Relaxed crystal structures

RbCl3 (Pm-3n), relaxed in r2SCAN:
{"group": "Pm-3n", "cell": {"a": 5.859}, "sites": [["Rb", "2a", 0, 0, 0], ["Cl", "6c", 0.25, 0, 0.5]]}

Rb2O (P63/mmc), relaxed in r2SCAN:
{"group": "P6_3/mmc", "cell": {"a": 4.739, "c": 7.333}, "sites": [["Rb", "2a", 0, 0, 0], ["Rb", "2d", "1/3", "2/3", 0.75], ["O", "2c", "1/3", "2/3", 0.25]]}

RbO2 (I4/mmm), relaxed in r2SCAN:
{"group": "I4/mmm", "cell": {"a": 4.094, "c": 6.911}, "sites": [["Rb", "2a", 0, 0, 0], ["O", "4e", 0, 0, 0.4038]]}
